Relaxed structures from a DFT study of the reaction SiHCl* → Si* + HCl(g) (elimination from an adsorbed fragment; the group's Cl leaves with one of its own H atoms) bridging neighbouring atoms of two dimers in one row (Ge and Ge) on otherwise H-covered Si(001)-2×1, with its top layer of Ge

They can include metastable forms and reference structures, such as a clean host or a free molecule. Learned potentials proposed many of the starting structures, and made any amorphous part.

A slab (ClGe16H47Si97), relaxed in r2SCAN+rVV10 with the first 64 atoms held:
161
Lattice="15.3748 0 0 0 15.3748 0 0 0 25" pbc="T T F"
H 1.922 0.789 6
H 5.766 0.789 6
H 9.609 0.789 6
H 13.453 0.789 6
H 1.922 3.055 6
H 5.766 3.055 6
H 9.609 3.055 6
H 13.453 3.055 6
H 1.922 4.633 6
H 5.766 4.633 6
H 9.609 4.633 6
H 13.453 4.633 6
H 1.922 6.899 6
H 5.766 6.899 6
H 9.609 6.899 6
H 13.453 6.899 6
H 1.922 8.476 6
H 5.766 8.476 6
H 9.609 8.476 6
H 13.453 8.476 6
H 1.922 10.742 6
H 5.766 10.742 6
H 9.609 10.742 6
H 13.453 10.742 6
H 1.922 12.32 6
H 5.766 12.32 6
H 9.609 12.32 6
H 13.453 12.32 6
H 1.922 14.586 6
H 5.766 14.586 6
H 9.609 14.586 6
H 13.453 14.586 6
Si 1.922 1.922 6.968
Si 5.766 1.922 6.968
Si 9.609 1.922 6.968
Si 13.453 1.922 6.968
Si 1.922 5.766 6.968
Si 5.766 5.766 6.968
Si 9.609 5.766 6.968
Si 13.453 5.766 6.968
Si 1.922 9.609 6.968
Si 5.766 9.609 6.968
Si 9.609 9.609 6.968
Si 13.453 9.609 6.968
Si 1.922 13.453 6.968
Si 5.766 13.453 6.968
Si 9.609 13.453 6.968
Si 13.453 13.453 6.968
Si 0 1.922 8.327
Si 3.844 1.922 8.327
Si 7.687 1.922 8.327
Si 11.531 1.922 8.327
Si 0 5.766 8.327
Si 3.844 5.766 8.327
Si 7.687 5.766 8.327
Si 11.531 5.766 8.327
Si 0 9.609 8.327
Si 3.844 9.609 8.327
Si 7.687 9.609 8.327
Si 11.531 9.609 8.327
Si 0 13.453 8.327
Si 3.844 13.453 8.327
Si 7.687 13.453 8.327
Si 11.531 13.453 8.327
Si 15.338 0 9.685
Si 3.876 3.847 9.693
Si 7.654 3.846 9.692
Si 11.54 3.85 9.699
Si 15.338 3.844 9.685
Si 3.871 7.681 9.678
Si 7.658 7.684 9.678
Si 11.58 7.674 9.666
Si 15.355 7.685 9.681
Si 3.871 11.537 9.678
Si 7.658 11.535 9.678
Si 11.58 11.545 9.666
Si 15.355 11.533 9.681
Si 3.876 15.371 9.693
Si 7.654 15.372 9.692
Si 11.54 15.368 9.699
Si 9.629 7.651 10.926
Si 9.629 11.567 10.926
Si 1.917 0.001 10.965
Si 1.917 3.842 10.965
Si 9.587 3.861 11.005
Si 1.928 7.688 10.969
Si 1.928 11.53 10.969
Si 9.587 15.357 11.005
Si 13.442 0 11.121
Si 13.442 3.844 11.121
Si 5.771 3.852 11.139
Si 5.759 7.675 11.106
Si 13.464 7.678 11.106
Si 5.759 11.543 11.106
Si 13.464 11.54 11.106
Si 5.771 15.366 11.139
Si 9.708 9.609 12.141
Si 1.915 1.922 12.287
Si 9.596 1.922 12.303
Si 1.912 5.764 12.283
Si 9.57 5.796 12.345
Si 1.951 9.609 12.292
Si 9.57 13.422 12.345
Si 1.911 13.455 12.283
Si 5.762 1.922 12.53
Si 13.442 1.922 12.521
Si 13.441 5.767 12.52
Si 5.756 9.609 12.465
Si 13.491 9.609 12.48
Si 13.441 13.452 12.519
Si 5.767 5.782 12.552
Si 5.767 13.436 12.552
Si 7.863 9.609 13.495
Si 0.113 9.609 13.745
Si 11.471 9.609 13.683
Si 0.09 1.922 13.761
Si 3.736 1.922 13.766
Si 7.777 1.922 13.781
Si 11.424 1.922 13.773
Si 0.087 5.765 13.759
Si 3.729 5.766 13.761
Si 11.422 5.774 13.779
Si 3.77 9.609 13.786
Si 11.422 13.444 13.779
Si 0.087 13.453 13.759
Si 3.729 13.452 13.761
Si 7.755 5.828 13.882
Si 7.755 13.39 13.882
Ge 0.667 -0.001 15.036
Ge 3.157 -0.001 15.039
Ge 0.666 3.844 15.037
Ge 3.156 3.845 15.04
Ge 0.668 7.689 15.028
Ge 3.155 7.682 15.043
Ge 10.87 7.737 15.002
Ge 8.375 7.875 15.049
Ge 8.375 11.344 15.049
Ge 0.668 11.529 15.028
Ge 3.155 11.537 15.043
Ge 10.87 11.481 15.002
Ge 8.355 3.848 15.076
Ge 10.849 3.847 15.053
Ge 8.355 15.371 15.077
Ge 10.849 15.371 15.053
H 11.447 7.792 16.426
H 11.447 11.428 16.425
H 7.816 0.048 16.513
H 11.423 0.001 16.477
H 0.098 3.845 16.463
H 3.722 3.847 16.467
H 7.816 3.795 16.513
H 11.422 3.844 16.477
H 3.688 7.644 16.479
H 0.096 7.699 16.452
H 0.096 11.519 16.452
H 3.687 11.575 16.479
H 0.099 15.373 16.463
H 3.722 15.371 16.467
Si 7.837 9.609 16.69
Cl 5.85 9.609 17.26
H 8.623 9.609 17.956

A slab (Ge16H46Si97), relaxed in r2SCAN+rVV10 with the first 64 atoms held:
159
Lattice="15.3748 0 0 0 15.3748 0 0 0 25" pbc="T T F"
H 1.922 0.789 6
H 5.766 0.789 6
H 9.609 0.789 6
H 13.453 0.789 6
H 1.922 3.055 6
H 5.766 3.055 6
H 9.609 3.055 6
H 13.453 3.055 6
H 1.922 4.633 6
H 5.766 4.633 6
H 9.609 4.633 6
H 13.453 4.633 6
H 1.922 6.899 6
H 5.766 6.899 6
H 9.609 6.899 6
H 13.453 6.899 6
H 1.922 8.476 6
H 5.766 8.476 6
H 9.609 8.476 6
H 13.453 8.476 6
H 1.922 10.742 6
H 5.766 10.742 6
H 9.609 10.742 6
H 13.453 10.742 6
H 1.922 12.32 6
H 5.766 12.32 6
H 9.609 12.32 6
H 13.453 12.32 6
H 1.922 14.586 6
H 5.766 14.586 6
H 9.609 14.586 6
H 13.453 14.586 6
Si 1.922 1.922 6.968
Si 5.766 1.922 6.968
Si 9.609 1.922 6.968
Si 13.453 1.922 6.968
Si 1.922 5.766 6.968
Si 5.766 5.766 6.968
Si 9.609 5.766 6.968
Si 13.453 5.766 6.968
Si 1.922 9.609 6.968
Si 5.766 9.609 6.968
Si 9.609 9.609 6.968
Si 13.453 9.609 6.968
Si 1.922 13.453 6.968
Si 5.766 13.453 6.968
Si 9.609 13.453 6.968
Si 13.453 13.453 6.968
Si 0 1.922 8.327
Si 3.844 1.922 8.327
Si 7.687 1.922 8.327
Si 11.531 1.922 8.327
Si 0 5.766 8.327
Si 3.844 5.766 8.327
Si 7.687 5.766 8.327
Si 11.531 5.766 8.327
Si 0 9.609 8.327
Si 3.844 9.609 8.327
Si 7.687 9.609 8.327
Si 11.531 9.609 8.327
Si 0 13.453 8.327
Si 3.844 13.453 8.327
Si 7.687 13.453 8.327
Si 11.531 13.453 8.327
Si 15.347 0.001 9.684
Si 3.88 3.847 9.692
Si 7.66 3.846 9.69
Si 11.551 3.848 9.695
Si 15.346 3.843 9.684
Si 3.859 7.679 9.668
Si 7.662 7.686 9.68
Si 11.563 7.685 9.683
Si 15.35 7.685 9.679
Si 3.859 11.54 9.669
Si 7.662 11.532 9.68
Si 11.563 11.533 9.683
Si 15.35 11.534 9.679
Si 3.881 15.372 9.692
Si 7.66 15.373 9.69
Si 11.551 15.37 9.695
Si 1.924 0 10.967
Si 1.924 3.843 10.966
Si 9.598 3.858 10.994
Si 1.922 7.687 10.967
Si 9.613 7.682 10.969
Si 1.922 11.532 10.967
Si 9.613 11.537 10.969
Si 9.599 15.36 10.994
Si 13.454 0.002 11.118
Si 13.453 3.842 11.118
Si 5.776 3.852 11.136
Si 5.749 7.664 11.079
Si 13.462 7.681 11.108
Si 13.462 11.538 11.108
Si 5.749 11.554 11.079
Si 5.777 15.366 11.136
Si 1.923 1.922 12.286
Si 9.604 1.922 12.296
Si 1.923 5.765 12.285
Si 9.591 5.79 12.33
Si 1.945 9.609 12.284
Si 9.68 9.609 12.275
Si 9.591 13.429 12.33
Si 1.923 13.453 12.285
Si 5.72 9.609 12.399
Si 5.77 1.922 12.526
Si 13.451 1.922 12.521
Si 5.775 5.785 12.541
Si 13.458 5.764 12.515
Si 13.5 9.609 12.486
Si 5.775 13.433 12.541
Si 13.458 13.455 12.515
Si 7.736 9.609 13.573
Si 11.503 9.609 13.733
Si 0.099 1.922 13.762
Si 3.746 1.922 13.763
Si 7.786 1.922 13.776
Si 11.43 1.922 13.768
Si 0.102 5.767 13.762
Si 3.745 5.767 13.761
Si 7.775 5.842 13.846
Si 11.444 5.765 13.768
Si 0.123 9.609 13.752
Si 3.776 9.609 13.757
Si 7.775 13.376 13.845
Si 0.102 13.451 13.763
Si 3.745 13.451 13.762
Si 11.444 13.453 13.768
Ge 0.678 -0.001 15.037
Ge 3.169 -0.001 15.038
Ge 0.678 3.844 15.037
Ge 3.168 3.845 15.038
Ge 10.854 3.846 15.045
Ge 0.691 7.69 15.032
Ge 3.183 7.692 15.035
Ge 10.919 7.712 15.023
Ge 0.691 11.528 15.033
Ge 3.183 11.526 15.035
Ge 10.919 11.507 15.023
Ge 10.854 15.372 15.046
Ge 8.36 3.86 15.057
Ge 8.424 7.789 15.148
Ge 8.425 11.43 15.147
Ge 8.36 15.358 15.056
Si 7.016 9.61 15.883
H 11.498 7.733 16.445
H 11.498 11.486 16.445
H 0.112 -0.001 16.464
H 3.735 -0.001 16.465
H 7.819 0.023 16.494
H 11.426 0 16.47
H 0.112 3.845 16.464
H 3.735 3.846 16.465
H 7.82 3.819 16.494
H 11.427 3.844 16.47
H 0.123 7.699 16.459
H 3.744 7.692 16.462
H 0.123 11.518 16.459
H 3.744 11.527 16.463
